Relaxed structures: MgCrFe2B4

In MgCrFe2B4, every Fe atom was replaced by Mn or Co. Each began in the structure of MgCrFe2B4, and the atoms and the lattice relaxed within its symmetry.

MgCrFe2B4 (Pmmm), spin-polarized, relaxed in rVV10:
{"group": "Pmmm", "cell": {"a": 2.897, "b": 2.936, "c": 8.581}, "sites": [["B", "2q", 0, 0, 0.2859], ["B", "2r", 0, 0.5, 0.3981], ["Cr", "1d", 0.5, 0, 0.5], ["Fe", "2t", 0.5, 0.5, 0.2279], ["Mg", "1a", 0, 0, 0]]}

MgCrMn2B4 (Pmmm), relaxed in rVV10:
{"group": "Pmmm", "cell": {"a": 2.892, "b": 2.912, "c": 8.675}, "sites": [["B", "2q", 0, 0, 0.2866], ["B", "2r", 0, 0.5, 0.3994], ["Cr", "1d", 0.5, 0, 0.5], ["Mg", "1a", 0, 0, 0], ["Mn", "2t", 0.5, 0.5, 0.2285]]}

MgCrMn2B4 (Pmmm), relaxed in HISS:
{"group": "Pmmm", "cell": {"a": 2.821, "b": 2.875, "c": 8.681}, "sites": [["B", "2q", 0, 0, 0.2847], ["B", "2r", 0, 0.5, 0.4018], ["Cr", "1d", 0.5, 0, 0.5], ["Mg", "1a", 0, 0, 0], ["Mn", "2t", 0.5, 0.5, 0.2354]]}

MgCrMn2B4 (Pmmm), relaxed in HSE06:
{"group": "Pmmm", "cell": {"a": 2.828, "b": 2.883, "c": 8.648}, "sites": [["B", "2q", 0, 0, 0.2834], ["B", "2r", 0, 0.5, 0.4003], ["Cr", "1d", 0.5, 0, 0.5], ["Mg", "1a", 0, 0, 0], ["Mn", "2t", 0.5, 0.5, 0.233]]}

MgCrCo2B4 (Pmmm), relaxed in rVV10:
{"group": "Pmmm", "cell": {"a": 2.895, "b": 2.952, "c": 8.518}, "sites": [["B", "2q", 0, 0, 0.2861], ["B", "2r", 0, 0.5, 0.3971], ["Co", "2t", 0.5, 0.5, 0.2298], ["Cr", "1d", 0.5, 0, 0.5], ["Mg", "1a", 0, 0, 0]]}

MgCrCo2B4 (Pmmm), relaxed in HISS:
{"group": "Pmmm", "cell": {"a": 2.814, "b": 2.919, "c": 8.408}, "sites": [["B", "2q", 0, 0, 0.2839], ["B", "2r", 0, 0.5, 0.3971], ["Co", "2t", 0.5, 0.5, 0.2329], ["Cr", "1d", 0.5, 0, 0.5], ["Mg", "1a", 0, 0, 0]]}

MgCrCo2B4 (Pmmm), relaxed in HSE06:
{"group": "Pmmm", "cell": {"a": 2.834, "b": 2.932, "c": 8.446}, "sites": [["B", "2q", 0, 0, 0.2841], ["B", "2r", 0, 0.5, 0.3971], ["Co", "2t", 0.5, 0.5, 0.2327], ["Cr", "1d", 0.5, 0, 0.5], ["Mg", "1a", 0, 0, 0]]}
